Relaxed structures from a DFT study of B on C's site next to P on C's site in SiC (P63mc)

They can include metastable forms and reference structures, such as a clean host or a free molecule. Learned potentials proposed many of the starting structures, and made any amorphous part.

A periodic cell (BC198PSi200, charge +1, net moment 1 μB), relaxed in HSE06:
400
Lattice="15.3638 0 0 -7.6819 13.3055 0 0 0 20.1123" pbc="T T T"
B -6.094 10.624 1.848
C 9.21 0.004 1.884
C 12.265 0.023 1.881
C 15.339 0.019 1.885
C 4.603 2.643 1.881
C 1.534 2.657 1.885
C 7.679 2.663 1.887
C 10.754 2.653 1.882
C 13.822 2.664 1.884
C -3.059 5.309 1.886
C 0.004 5.319 1.886
C 3.07 5.319 1.886
C 6.128 5.288 1.883
C 9.241 5.288 1.886
C -4.524 7.953 1.884
C -1.507 7.981 1.884
C 1.527 7.986 1.883
C 4.563 7.991 1.885
P 7.71 8.035 1.859
C -3.03 10.638 1.887
C 0.011 10.647 1.884
C 3.06 10.65 1.886
C 6.078 10.705 1.886
C -4.608 13.294 1.879
C -1.54 13.304 1.886
Si -0.01 1.79 2.518
Si 3.065 1.772 2.52
Si 6.145 1.767 2.517
Si 9.215 1.773 2.516
Si 12.284 1.782 2.516
Si -1.528 4.43 2.517
Si 1.534 4.431 2.516
Si 4.586 4.405 2.519
Si 7.685 4.428 2.528
Si 10.777 4.405 2.517
Si -3.011 7.079 2.518
Si 0.009 7.092 2.516
Si 3.036 7.096 2.517
Si -1.511 9.756 2.516
Si 1.533 9.76 2.517
Si 4.579 9.771 2.53
Si -3.067 12.406 2.52
Si -0.002 12.418 2.515
Si 3.059 12.426 2.516
Si 6.101 12.47 2.521
Si 5.953 6.996 2.596
Si 9.437 6.989 2.603
Si -4.537 9.729 2.553
Si -6.174 12.497 2.559
Si 7.614 10.051 2.657
C -0.003 1.776 4.409
C 3.072 1.772 4.408
C 6.145 1.773 4.408
C 9.217 1.776 4.408
C 12.289 1.777 4.409
C -1.533 4.433 4.408
C 1.537 4.432 4.407
C 4.606 4.43 4.409
C 7.683 4.439 4.417
C 10.759 4.432 4.41
C -3.058 7.091 4.412
C 0.005 7.094 4.408
C 3.069 7.096 4.409
C 6.121 7.084 4.446
C -4.588 9.744 4.447
C -1.528 9.755 4.41
C 1.537 9.757 4.409
C 4.605 9.76 4.42
C -6.15 12.435 4.432
C -3.074 12.414 4.412
C -0.001 12.418 4.407
C 3.069 12.421 4.409
C 6.136 12.428 4.415
C 9.248 7.087 4.453
C 7.66 9.791 4.484
Si 3.081 0.003 5.043
Si 9.214 0.001 5.032
Si 12.28 0.008 5.038
Si 15.353 0.01 5.048
Si 1.535 2.66 5.033
Si 4.609 2.655 5.034
Si 7.681 2.657 5.034
Si 10.753 2.659 5.035
Si 13.825 2.662 5.034
Si -3.065 5.318 5.035
Si 0.002 5.321 5.032
Si 3.069 5.32 5.034
Si -1.526 7.983 5.036
Si 1.533 7.985 5.035
Si 7.682 7.983 5.036
Si -3.059 10.642 5.047
Si 0.002 10.646 5.033
Si 3.064 10.65 5.037
Si -1.536 13.304 5.032
Si 6.141 5.304 5.055
Si 9.226 5.306 5.057
Si -4.578 7.982 5.068
Si 4.589 7.99 5.056
Si -6.124 10.652 5.056
Si 6.117 10.666 5.078
C 3.075 0.001 6.922
C 6.146 0.001 6.917
C 9.217 0.002 6.916
C 12.287 0.003 6.921
C 15.36 0.002 6.925
C -1.537 2.661 6.917
C 1.536 2.661 6.916
C 4.609 2.66 6.917
C 7.681 2.661 6.918
C 10.753 2.661 6.918
C -3.071 5.321 6.918
C 0.001 5.322 6.916
C 3.073 5.322 6.916
C 6.144 5.318 6.928
C 9.22 5.317 6.931
C -4.6 7.98 6.939
C -1.533 7.983 6.919
C 1.537 7.984 6.918
C 4.604 7.986 6.93
C 7.682 7.983 6.916
C -6.14 10.648 6.931
C -3.065 10.646 6.928
C 0.001 10.646 6.918
C 3.07 10.648 6.921
C 6.134 10.653 6.944
Si 1.537 0.888 7.549
Si 4.612 0.887 7.55
Si 7.681 0.887 7.547
Si 10.751 0.889 7.549
Si 0 3.548 7.546
Si 3.072 3.547 7.546
Si 12.291 3.547 7.548
Si -1.534 6.209 7.547
Si 1.536 6.21 7.547
Si 0.001 8.872 7.548
Si 1.534 11.534 7.549
Si 13.823 0.89 7.552
Si 6.145 3.543 7.553
Si 9.218 3.543 7.554
Si 4.606 6.208 7.552
Si 7.683 6.207 7.553
Si 10.759 6.205 7.557
Si -3.064 8.872 7.557
Si 3.067 8.875 7.554
Si 6.143 8.872 7.554
Si 9.223 8.87 7.553
Si -4.601 11.533 7.556
Si -1.532 11.534 7.552
Si 4.599 11.539 7.561
Si 7.682 11.535 7.556
C 1.537 0.888 9.437
C 4.61 0.888 9.437
C 7.682 0.888 9.437
C 10.753 0.888 9.438
C 13.825 0.888 9.439
C 0 3.548 9.435
C 3.073 3.548 9.435
C 6.146 3.547 9.439
C 9.217 3.547 9.44
C 12.29 3.548 9.437
C -1.536 6.209 9.436
C 1.536 6.21 9.436
C 4.608 6.209 9.438
C 7.682 6.21 9.439
C 10.756 6.207 9.442
C -3.069 8.872 9.443
C 0.001 8.872 9.437
C 3.071 8.873 9.44
C 6.146 8.871 9.439
C 9.219 8.87 9.439
C -4.606 11.533 9.442
C -1.534 11.534 9.44
C 1.535 11.534 9.438
C 4.605 11.535 9.445
C 7.682 11.533 9.441
Si -0.001 0.003 10.058
Si 3.074 0.002 10.059
Si 6.147 0.001 10.06
Si 9.217 0.001 10.059
Si 12.288 0.004 10.061
Si -1.537 2.662 10.058
Si 1.536 2.662 10.057
Si 4.609 2.661 10.058
Si 7.681 2.66 10.06
Si 10.755 2.661 10.059
Si -3.071 5.321 10.058
Si 0 5.322 10.057
Si 3.071 5.322 10.057
Si 6.145 5.321 10.058
Si 9.219 5.321 10.059
Si -4.607 7.983 10.058
Si -1.533 7.983 10.059
Si 1.535 7.984 10.059
Si 4.607 7.984 10.058
Si 7.682 7.984 10.059
Si -6.144 10.646 10.058
Si -3.069 10.646 10.061
Si 0.001 10.646 10.059
Si 3.069 10.647 10.062
Si 6.144 10.647 10.059
C -0.001 0.003 11.94
C 3.074 0.003 11.941
C 6.146 0.002 11.943
C 9.218 0.001 11.943
C 12.289 0.003 11.943
C -1.537 2.663 11.942
C 1.536 2.663 11.94
C 4.609 2.662 11.941
C 7.682 2.661 11.943
C 10.755 2.661 11.943
C -3.071 5.321 11.941
C 0 5.323 11.942
C 3.072 5.322 11.94
C 6.145 5.322 11.941
C 9.218 5.322 11.942
C -4.608 7.983 11.941
C -1.534 7.984 11.941
C 1.536 7.984 11.942
C 4.608 7.984 11.941
C 7.682 7.984 11.94
C -6.145 10.646 11.94
C -3.07 10.646 11.942
C 0.001 10.646 11.943
C 3.07 10.646 11.944
C 6.144 10.646 11.941
Si 0 1.777 12.568
Si 3.072 1.776 12.568
Si 6.145 1.775 12.571
Si 9.218 1.775 12.571
Si 12.291 1.776 12.571
Si -1.535 4.436 12.57
Si 1.536 4.436 12.569
Si 4.607 4.435 12.567
Si 7.682 4.435 12.568
Si 10.757 4.435 12.567
Si -3.069 7.095 12.565
Si 0.001 7.096 12.57
Si 3.071 7.096 12.567
Si 6.144 7.096 12.565
Si 9.219 7.097 12.565
Si -4.607 9.759 12.565
Si -1.534 9.757 12.569
Si 1.536 9.758 12.571
Si 4.607 9.759 12.566
Si 7.681 9.759 12.564
Si -6.146 12.422 12.564
Si -3.072 12.42 12.569
Si 0 12.419 12.571
Si 3.072 12.42 12.571
Si 6.144 12.422 12.565
C 0 1.779 14.458
C 3.072 1.778 14.458
C 6.145 1.775 14.462
C 9.218 1.775 14.462
C 12.291 1.776 14.462
C -1.535 4.436 14.461
C 1.536 4.436 14.461
C 4.606 4.435 14.457
C 7.682 4.435 14.458
C 10.758 4.435 14.457
C -3.066 7.094 14.453
C 0.001 7.096 14.461
C 3.069 7.095 14.457
C 6.143 7.096 14.455
C 9.219 7.097 14.455
C -4.607 9.759 14.453
C -1.534 9.757 14.458
C 1.536 9.758 14.462
C 4.606 9.758 14.455
C 7.681 9.76 14.453
C -6.146 12.425 14.451
C -3.072 12.42 14.459
C 0 12.419 14.462
C 3.072 12.42 14.462
C 6.144 12.424 14.454
Si 0 0.006 15.072
Si 3.073 0.005 15.073
Si 6.145 0.001 15.081
Si 9.217 0.001 15.082
Si 12.29 0.003 15.079
Si -1.536 2.663 15.08
Si 1.536 2.663 15.08
Si 4.608 2.662 15.079
Si 7.681 2.661 15.08
Si 10.755 2.662 15.08
Si -3.07 5.322 15.078
Si 0.001 5.323 15.081
Si 3.071 5.322 15.079
Si 6.141 5.32 15.069
Si 9.222 5.32 15.069
Si -4.6 7.981 15.061
Si -1.534 7.983 15.078
Si 1.536 7.984 15.08
Si 4.603 7.983 15.068
Si 7.68 7.984 15.065
Si -3.069 10.644 15.073
Si 0 10.645 15.081
Si 3.071 10.646 15.079
Si -6.144 10.652 15.061
Si 6.142 10.65 15.062
C -4.593 7.977 16.941
C -6.144 10.656 16.942
C 6.138 10.655 16.942
C -0.002 0.008 16.956
C 3.073 0.007 16.957
C 6.145 0.001 16.968
C 9.216 0.002 16.968
C 12.289 0.004 16.966
C -1.536 2.663 16.968
C 1.536 2.662 16.968
C 4.607 2.662 16.967
C 7.681 2.662 16.968
C 10.755 2.662 16.967
C -3.07 5.322 16.965
C 0.001 5.322 16.969
C 3.071 5.322 16.967
C 6.138 5.317 16.954
C 9.226 5.318 16.953
C -1.532 7.982 16.966
C 1.536 7.983 16.967
C 4.599 7.982 16.952
C 7.678 7.984 16.958
C -3.066 10.643 16.956
C 0.001 10.645 16.967
C 3.071 10.646 16.966
Si 6.122 8.888 17.547
Si 9.245 8.877 17.528
Si 1.536 0.888 17.589
Si 4.608 0.887 17.592
Si 7.68 0.888 17.596
Si 10.752 0.889 17.593
Si 13.826 0.89 17.592
Si 0 3.549 17.596
Si 3.071 3.548 17.594
Si 6.143 3.545 17.591
Si 9.219 3.546 17.591
Si 12.292 3.549 17.594
Si -1.534 6.21 17.595
Si 1.536 6.21 17.595
Si 4.606 6.21 17.586
Si 7.682 6.186 17.551
Si 10.759 6.209 17.584
Si -3.066 8.872 17.587
Si 0.001 8.872 17.593
Si 3.068 8.873 17.591
Si -4.597 11.538 17.57
Si -1.535 11.532 17.594
Si 1.535 11.534 17.595
Si 4.604 11.538 17.589
Si 7.674 11.54 17.567
C 7.682 6.182 19.445
C 6.117 8.893 19.439
C 9.257 8.871 19.4
C -4.59 11.539 19.45
C 7.668 11.542 19.449
C 1.534 0.885 19.486
C 4.607 0.886 19.487
C 7.678 0.89 19.49
C 10.749 0.89 19.485
C 13.824 0.89 19.487
C 0 3.547 19.49
C 3.071 3.548 19.489
C 6.142 3.548 19.488
C 9.217 3.549 19.488
C 12.29 3.548 19.487
C -1.533 6.209 19.489
C 1.537 6.21 19.489
C 4.607 6.212 19.485
C 10.76 6.208 19.482
C -3.065 8.87 19.484
C 0.003 8.873 19.486
C 3.07 8.873 19.487
C -1.534 11.532 19.487
C 1.535 11.535 19.488
C 4.603 11.538 19.485
Si 7.689 7.996 19.813
Si -6.142 10.656 20.027
Si 9.214 0.002 20.109
Si 12.284 0.008 20.104
Si 15.36 0.001 20.1
Si -1.538 2.662 20.108
Si 1.535 2.659 20.108
Si 4.605 2.656 20.104
Si 7.68 2.662 20.109
Si 10.755 2.66 20.106
Si -3.066 5.319 20.108
Si 0.002 5.321 20.11
Si 3.069 5.32 20.108
Si 6.136 5.319 20.097
Si 9.23 5.32 20.099
Si -4.592 7.98 20.097
Si -1.528 7.983 20.108
Si 1.534 7.985 20.107
Si 4.599 7.983 20.098
Si -3.07 10.644 20.108
Si 0.002 10.646 20.109
Si 3.069 10.649 20.108
Si 6.144 10.665 20.094
Si -4.612 13.299 20.096
Si -1.539 13.304 20.109

A periodic cell (BC198PSi200), relaxed in HSE06:
400
Lattice="15.3638 0 0 -7.6819 13.3055 0 0 0 20.1123" pbc="T T T"
Si 0 0.001 -0.001
Si -1.535 2.663 -0.001
Si 1.535 2.663 -0.001
Si -3.071 5.323 0
Si 0 5.323 -0.001
Si 3.071 5.323 0
Si -4.608 7.983 -0.001
Si -1.536 7.982 -0.001
Si 1.536 7.982 -0.001
Si 4.608 7.983 -0.001
Si -6.146 10.644 -0.002
Si 6.146 10.644 -0.002
C 0 0.001 1.884
C 3.069 0.001 1.88
C 6.143 -0.001 1.879
C 9.22 -0.001 1.879
C 12.295 0.001 1.879
C -1.535 2.662 1.885
C 1.535 2.662 1.885
C 4.606 2.663 1.88
C 7.682 2.664 1.878
C 10.757 2.663 1.88
C -3.071 5.323 1.886
C 0 5.323 1.886
C 3.071 5.323 1.886
C 6.143 5.325 1.879
C 9.221 5.325 1.879
C -4.608 7.984 1.884
C -1.536 7.983 1.886
C 1.536 7.983 1.886
C 4.608 7.984 1.884
C 7.682 7.985 1.883
C -6.146 10.645 1.884
C -3.074 10.641 1.88
C 0 10.642 1.882
C 3.074 10.641 1.88
C 6.146 10.645 1.884
Si 0 1.774 2.513
Si 3.071 1.774 2.509
Si 6.143 1.776 2.498
Si 9.221 1.776 2.498
Si 12.293 1.774 2.509
Si -1.536 4.436 2.514
Si 1.536 4.436 2.514
Si 4.608 4.436 2.509
Si 7.682 4.443 2.497
Si 10.755 4.436 2.509
Si -3.073 7.097 2.513
Si 0 7.096 2.514
Si 3.073 7.097 2.513
Si 6.145 7.099 2.509
Si 9.219 7.099 2.509
Si -4.61 9.757 2.51
Si -1.537 9.757 2.511
Si 1.537 9.757 2.511
Si 4.61 9.757 2.51
Si 7.682 9.758 2.512
Si -6.147 12.418 2.51
Si -3.08 12.415 2.498
Si 0 12.416 2.499
Si 3.08 12.415 2.498
Si 6.147 12.418 2.51
C 0 1.774 4.405
C 3.071 1.773 4.402
C 6.143 1.776 4.388
C 9.221 1.776 4.388
C 12.293 1.773 4.402
C -1.536 4.436 4.406
C 1.536 4.436 4.406
C 4.609 4.436 4.402
C 10.755 4.436 4.402
C 7.682 4.452 4.382
C -3.073 7.097 4.405
C 0 7.097 4.406
C 3.073 7.097 4.405
C 6.145 7.101 4.399
C 9.218 7.101 4.399
C -4.611 9.757 4.402
C -1.537 9.758 4.405
C 1.537 9.758 4.405
C 4.611 9.757 4.402
C 7.682 9.758 4.403
C -6.148 12.418 4.402
C -3.088 12.411 4.383
C 0 12.417 4.39
C 3.088 12.411 4.383
C 6.148 12.418 4.402
Si 0 0 5.024
Si 12.297 -0.001 5.019
Si -1.536 2.662 5.025
Si 1.536 2.661 5.025
Si 4.607 2.661 5.019
Si 7.682 2.683 4.979
Si 10.757 2.661 5.019
Si -3.073 5.323 5.025
Si 0 5.323 5.026
Si 3.072 5.323 5.025
Si 6.145 5.33 5.016
Si 9.219 5.33 5.016
Si -4.61 7.985 5.023
Si -1.537 7.983 5.026
Si 1.537 7.983 5.026
Si 4.61 7.985 5.023
Si 7.682 7.985 5.023
Si -6.147 10.644 5.024
Si -3.077 10.642 5.019
Si 0 10.645 5.022
Si 3.077 10.642 5.019
Si 6.147 10.644 5.024
Si -4.615 13.304 5.019
Si -1.557 13.295 4.977
Si 1.557 13.295 4.977
C -1.536 2.661 6.912
C 1.536 2.661 6.912
C 4.607 2.659 6.907
C 7.682 2.691 6.856
C 10.757 2.659 6.907
C -3.073 5.323 6.911
C 0 5.323 6.912
C 3.073 5.323 6.911
C 6.146 5.332 6.899
C 9.218 5.332 6.899
C -4.611 7.986 6.908
C -1.537 7.985 6.912
C 1.536 7.984 6.912
C 4.611 7.986 6.908
C 7.682 7.986 6.91
C -3.078 10.643 6.907
C 0 10.647 6.915
C 3.078 10.643 6.907
C 6.147 10.644 6.911
C 9.217 10.644 6.911
C -7.682 13.304 6.91
C -4.614 13.303 6.907
C -1.566 13.289 6.854
C 1.566 13.289 6.854
C 4.614 13.303 6.907
Si 7.682 0.881 7.278
Si 1.532 0.887 7.539
Si 4.599 0.885 7.531
Si 10.765 0.886 7.531
Si 13.831 0.887 7.539
Si 0 3.549 7.541
Si 3.071 3.55 7.542
Si 12.293 3.55 7.542
Si 6.137 3.563 7.522
Si 9.227 3.563 7.522
Si -1.536 6.209 7.542
Si 1.536 6.209 7.542
Si 4.608 6.214 7.538
Si 7.682 6.214 7.539
Si 10.756 6.214 7.538
Si -3.076 8.868 7.539
Si 0 8.869 7.542
Si 3.076 8.868 7.539
Si 6.147 8.871 7.541
Si 9.217 8.871 7.541
Si -4.614 11.53 7.54
Si -1.545 11.526 7.531
Si 1.545 11.526 7.531
Si 4.614 11.53 7.54
Si 7.682 11.531 7.541
C 1.521 0.89 9.432
C 4.558 0.885 9.432
P 7.682 0.899 9.424
C 10.806 0.885 9.433
C 13.843 0.89 9.432
C 3.068 3.55 9.432
C 12.296 3.55 9.432
C 0 3.551 9.432
C 6.106 3.606 9.403
C 9.258 3.606 9.403
C -1.534 6.21 9.433
C 1.534 6.21 9.433
C 4.597 6.226 9.429
C 7.682 6.218 9.433
C 10.767 6.226 9.429
C -3.077 8.858 9.43
C 0 8.869 9.434
C 3.077 8.858 9.43
C 6.146 8.871 9.434
C 9.218 8.872 9.434
C -4.616 11.528 9.434
C -1.564 11.49 9.431
C 1.564 11.49 9.432
C 4.616 11.528 9.434
C 7.682 11.531 9.434
Si 0 -0.001 10.059
Si -1.532 2.664 10.057
Si 1.532 2.664 10.057
Si 4.604 2.671 10.066
Si 10.76 2.671 10.066
Si 7.682 2.928 10.125
Si -3.07 5.325 10.057
Si 0 5.323 10.056
Si 3.07 5.325 10.057
Si 6.125 5.36 10.063
Si 9.238 5.36 10.063
Si -4.609 7.986 10.058
Si -1.537 7.98 10.057
Si 1.537 7.98 10.057
Si 4.609 7.986 10.058
Si 7.682 7.988 10.06
Si -3.097 10.612 10.06
Si 0 10.636 10.063
Si 3.097 10.612 10.061
Si 6.151 10.641 10.059
Si 9.213 10.641 10.059
Si -4.65 13.302 10.061
Si 4.65 13.302 10.062
Si -1.742 13.189 10.153
Si 1.742 13.189 10.154
C 0 -0.001 11.944
C -1.527 2.661 11.942
C 1.526 2.661 11.942
C 4.574 2.659 11.945
C 10.79 2.659 11.945
C -3.071 5.324 11.942
C 0 5.323 11.942
C 3.071 5.324 11.942
C 6.131 5.355 11.947
C 9.233 5.355 11.947
C -4.606 7.99 11.943
C -1.536 7.983 11.942
C 1.536 7.983 11.942
C 4.606 7.99 11.943
C 7.682 7.988 11.946
C -3.085 10.631 11.947
C 0 10.641 11.944
C 3.085 10.631 11.947
C 6.148 10.643 11.945
C 9.216 10.643 11.945
C -4.621 13.3 11.948
C 4.621 13.3 11.949
B 7.682 2.676 11.995
C -1.583 13.261 11.994
C 1.583 13.261 11.994
Si 0 1.774 12.573
Si 3.057 1.775 12.574
Si 6.11 1.766 12.59
Si 9.254 1.766 12.59
Si 12.307 1.775 12.574
Si -1.536 4.435 12.571
Si 1.536 4.435 12.571
Si 4.612 4.436 12.573
Si 10.752 4.436 12.573
Si 7.682 4.48 12.609
Si -3.074 7.096 12.572
Si 0 7.095 12.571
Si 3.074 7.096 12.572
Si 6.139 7.107 12.576
Si 9.225 7.107 12.576
Si -4.615 9.751 12.578
Si -1.54 9.753 12.574
Si 1.54 9.753 12.574
Si 4.615 9.751 12.578
Si 7.682 9.757 12.575
Si -6.153 12.415 12.578
Si -3.105 12.392 12.608
Si 0 12.411 12.583
Si 3.105 12.392 12.609
Si 6.153 12.415 12.578
C 0 1.773 14.465
C 3.067 1.772 14.467
C 6.126 1.763 14.491
C 9.238 1.763 14.491
C 12.297 1.772 14.467
C -1.536 4.435 14.463
C 1.536 4.435 14.463
C 4.611 4.435 14.468
C 10.752 4.435 14.468
C 7.682 4.466 14.505
C -3.073 7.096 14.464
C 0 7.096 14.463
C 3.073 7.096 14.464
C 6.143 7.103 14.469
C 9.221 7.102 14.468
C -4.611 9.756 14.469
C -1.538 9.757 14.466
C 1.538 9.757 14.466
C 4.611 9.756 14.469
C 7.682 9.758 14.467
C -6.149 12.417 14.468
C -3.086 12.408 14.487
C 0 12.419 14.472
C 3.086 12.408 14.487
C 6.149 12.417 14.468
Si 0 0 15.088
Si 3.066 0 15.094
Si 6.139 -0.001 15.096
Si 9.225 -0.001 15.096
Si 12.298 0 15.094
Si -1.535 2.661 15.086
Si 1.535 2.661 15.086
Si 4.605 2.658 15.093
Si 7.682 2.664 15.067
Si 10.759 2.659 15.093
Si 0 5.322 15.084
Si 3.075 5.321 15.084
Si 6.145 5.33 15.098
Si 9.219 5.33 15.098
Si 12.289 5.321 15.084
Si -4.609 7.983 15.088
Si -1.537 7.982 15.085
Si 1.537 7.982 15.085
Si 4.609 7.983 15.088
Si 7.682 7.984 15.087
Si -3.077 10.638 15.095
Si 0 10.645 15.087
Si 3.077 10.638 15.095
Si 6.147 10.643 15.089
Si 9.217 10.643 15.089
C 0 0.001 16.973
C 3.07 0.001 16.977
C 12.294 0.001 16.977
C -1.535 2.662 16.972
C 1.535 2.662 16.972
C 4.604 2.663 16.978
C 7.682 2.661 16.967
C 10.76 2.663 16.978
C -3.071 5.323 16.971
C 0 5.322 16.97
C 3.071 5.323 16.971
C 6.14 5.326 16.982
C 9.224 5.326 16.982
C -4.608 7.983 16.974
C -1.536 7.982 16.971
C 1.536 7.982 16.971
C 4.608 7.983 16.974
C 7.682 7.984 16.973
C -6.146 10.644 16.974
C -3.073 10.64 16.978
C 0 10.642 16.973
C 3.073 10.64 16.978
C 6.146 10.644 16.973
C -1.538 13.3 16.98
C 1.538 13.3 16.98
Si 1.535 0.889 17.601
Si 4.608 0.888 17.6
Si 7.682 0.889 17.597
Si 10.755 0.888 17.6
Si 13.829 0.889 17.601
Si 0 3.549 17.599
Si 3.071 3.55 17.601
Si 6.146 3.548 17.597
Si 9.218 3.548 17.597
Si 12.293 3.55 17.601
Si -1.536 6.209 17.598
Si 1.536 6.209 17.598
Si 4.606 6.21 17.603
Si 7.682 6.209 17.601
Si 10.758 6.21 17.603
Si -3.072 8.868 17.602
Si 0 8.869 17.599
Si 3.072 8.868 17.602
Si 6.145 8.869 17.6
Si 9.219 8.869 17.6
Si -4.61 11.531 17.601
Si -1.536 11.529 17.602
Si 1.536 11.529 17.602
Si 4.61 11.531 17.601
Si 7.682 11.532 17.6
C 1.535 0.889 19.491
C 4.608 0.887 19.491
C 7.682 0.887 19.489
C 10.756 0.887 19.491
C 13.829 0.889 19.491
C 0 3.549 19.491
C 3.07 3.55 19.492
C 6.145 3.549 19.489
C 9.219 3.549 19.489
C 12.294 3.55 19.492
C -1.535 6.209 19.491
C 1.535 6.209 19.491
C 4.606 6.21 19.493
C 7.682 6.21 19.492
C 10.758 6.21 19.493
C -3.072 8.868 19.492
C 0 8.869 19.49
C 3.072 8.868 19.492
C 6.145 8.87 19.492
C 9.219 8.87 19.492
C -4.609 11.531 19.492
C -1.536 11.529 19.492
C 1.536 11.529 19.492
C 4.609 11.531 19.492
C 7.682 11.532 19.492
Si 3.071 0.001 20.108
Si 6.145 0 20.105
Si 9.219 0 20.105
Si 12.293 0.001 20.108
Si 4.608 2.663 20.107
Si 7.682 2.662 20.105
Si 10.756 2.663 20.107
Si 6.144 5.323 20.107
Si 9.22 5.323 20.107
Si 7.682 7.984 20.11
Si -3.073 10.642 20.108
Si 0 10.642 20.109
Si 3.073 10.642 20.108
